Relaxed crystal structures

CsGdHgS3 (Cmcm), relaxed in r2SCAN+rVV10:
{"group": "Cmcm", "cell": {"a": 4.144, "b": 15.344, "c": 10.724}, "sites": [["Cs", "4c", 0, 0.263, 0.25], ["Gd", "4a", 0, 0, 0], ["Hg", "4c", 0, 0.5535, 0.25], ["S", "4c", 0, 0.9455, 0.25], ["S", "8f", 0, 0.3798, 0.5409]]}

Tl2Hg3S4 (C2/c), relaxed in r2SCAN+rVV10:
{"group": "C2/c", "cell": {"a": 11.543, "b": 6.732, "c": 13.247, "beta": 117.19}, "sites": [["Hg", "4e", 0, 0.8751, 0.25], ["Hg", "8f", 0.1563, 0.3633, 0.3473], ["Tl", "8f", 0.3744, 0.8287, 0.4502], ["S", "8f", 0.0877, 0.1017, 0.4266], ["S", "8f", 0.1748, 0.6385, 0.2444]]}

Mg4HgS5 (P-3m1), relaxed in r2SCAN+rVV10:
{"group": "P-3m1", "cell": {"a": 3.728, "c": 31.381}, "sites": [["Hg", "1a", 0, 0, 0], ["Hg", "1b", 0, 0, 0.5], ["S", "2d", "1/3", "2/3", 0.0536], ["Mg", "2d", "2/3", "1/3", 0.1001], ["S", "2c", 0, 0, 0.1474], ["Mg", "2d", "1/3", "2/3", 0.1947], ["S", "2d", "2/3", "1/3", 0.2421], ["Mg", "2c", 0, 0, 0.2895], ["S", "2d", "1/3", "2/3", 0.3367], ["Mg", "2d", "2/3", "1/3", 0.3849], ["S", "2c", 0, 0, 0.4265]]}

Mg4HgS5 (C2/m), relaxed in r2SCAN+rVV10:
{"group": "C2/m", "cell": {"a": 6.518, "b": 3.705, "c": 15.628, "beta": 91.35}, "sites": [["Mg", "4i", 0.1722, 0, 0.095], ["Mg", "4i", 0.4765, 0, 0.7142], ["Hg", "2c", 0, 0, 0.5], ["S", "2b", 0, 0.5, 0], ["S", "4i", 0.156, 0, 0.81], ["S", "4i", 0.1862, 0, 0.3737]]}

Hg3Cd6S8 (C2), relaxed in r2SCAN+rVV10:
{"group": "C2", "cell": {"a": 5.737, "b": 5.908, "c": 25.431, "beta": 95.53}, "sites": [["Hg", "2a", 0, 0, 0], ["Hg", "4c", 0.1543, 0.1609, 0.4658], ["Cd", "4c", 0.0501, 0.4996, 0.1174], ["Cd", "4c", 0.0996, 0.0009, 0.2339], ["Cd", "4c", 0.1531, 0.4891, 0.3503], ["S", "4c", 0.0436, 0.7676, 0.5911], ["S", "4c", 0.1279, 0.2484, 0.7079], ["S", "4c", 0.1747, 0.7499, 0.8243], ["S", "4c", 0.2247, 0.2498, 0.9405]]}

Hg2Au3Sc3S8 (R-3m), relaxed in r2SCAN+rVV10:
{"group": "R-3m", "cell": {"a": 7.67, "c": 22.005}, "sites": [["Hg", "3a", 0, 0, 0], ["Hg", "3b", 0, 0, 0.5], ["Au", "9e", 0.5, 0, 0], ["Sc", "9d", 0.5, 0, 0.5], ["S", "6c", 0, 0, 0.1053], ["S", "18h", 0.5078, 0.4922, 0.1036]]}

Li8Hg3S6 (C2), relaxed in r2SCAN+rVV10:
{"group": "C2", "cell": {"a": 5.702, "b": 5.79, "c": 19.057, "beta": 98.09}, "sites": [["Li", "4c", 0.0703, 0, 0.1505], ["Li", "4c", 0.0743, 0.5009, 0.1592], ["Li", "4c", 0.1514, 0.0058, 0.3032], ["Li", "4c", 0.1525, 0.4955, 0.3056], ["Hg", "2a", 0, 0.5016, 0], ["Hg", "4c", 0.1548, 0.2453, 0.4568], ["S", "4c", 0.0601, 0.7503, 0.6254], ["S", "4c", 0.1416, 0.2502, 0.7703], ["S", "4c", 0.2109, 0.7503, 0.9153]]}

Li8Hg3S6 (C2), relaxed in r2SCAN:
{"group": "C2", "cell": {"a": 5.736, "b": 5.818, "c": 19.325, "beta": 97.1}, "sites": [["Li", "4c", 0.0616, 0, 0.1483], ["Li", "4c", 0.0653, 0.5008, 0.1573], ["Li", "4c", 0.1342, 0.0062, 0.2992], ["Li", "4c", 0.1352, 0.4952, 0.3019], ["Hg", "2a", 0, 0.5007, 0], ["Hg", "4c", 0.1457, 0.244, 0.454], ["S", "4c", 0.0818, 0.7504, 0.6308], ["S", "4c", 0.1549, 0.2502, 0.7733], ["S", "4c", 0.2155, 0.7503, 0.9165]]}
